Tetragonal YPbPS from first principles

The formula and the starting structure were drawn at random, so another structure may well be more stable.

Method
Quantum ESPRESSO relaxed the cell in PBE, with GBRV 1.5 ultrasoft PBE pseudopotentials, cutoffs of 40 Ry for the orbitals and 320 Ry for the density, and Gaussian smearing of 0.1 eV. A copy was also relaxed with the machine-learned potential MACE-MPA-0 and r2SCAN+rVV10 (VASP).

Computing times, on virtual CPUs of a shared server
Method | k-points | One run
PBE (Quantum ESPRESSO) | 10×10×7 | 2.8 min on 1 CPU
r2SCAN+rVV10 (VASP) | 10×10×7 | not given
MACE-MPA-0 | n/a | under 1 s on 1 CPU
One run is the wall time to compute the 4-atom cell from scratch, at fixed geometry with those k-points, plus any analysis of its bands, orbitals and charges, which differs between methods.

The density of states is a broadened average over interpolated bands, and can be 20% or more from the value at the Fermi level itself. The orbitals' densities at the program's own Fermi level add up to more than the PBE density of states. Two such values in three are over 10% too low, and some by half. The formation energy's elemental references include orthorhombic P and the S8 molecule.

Properties
Formation energy (eV/atom): PBE gives −1.059, MACE-MPA-0 gives −1.014, r2SCAN+rVV10 gives −1.282
Volume per atom (Å³): PBE gives 24.63, MACE-MPA-0 gives 24.81, r2SCAN+rVV10 gives 24.26
Bulk modulus (GPa): MACE-MPA-0 gives 68
Density of states at E_F (states/eV per atom): PBE gives 0.05, r2SCAN+rVV10 gives 0.04
Shear modulus (GPa): MACE-MPA-0 gives 34
Highest phonon at Γ (cm⁻¹): PBE gives 198, MACE-MPA-0 gives 205

It has no band gap in PBE, and the states at the Fermi level are mainly Y d and P p.

Stability
At 0 K, PBE finds no imaginary vibration at the zone centre.

Structure
The crystal is tetragonal (P4/mmm). Its primitive cell in fractional coordinates:
a, b, c = 4.108, 4.108, 5.84 Å; α, β, γ = 90°, 90°, 90°
P 0.5 0.5 0
S 0 0 0.5
Y 0 0 0
Pb 0.5 0.5 0.5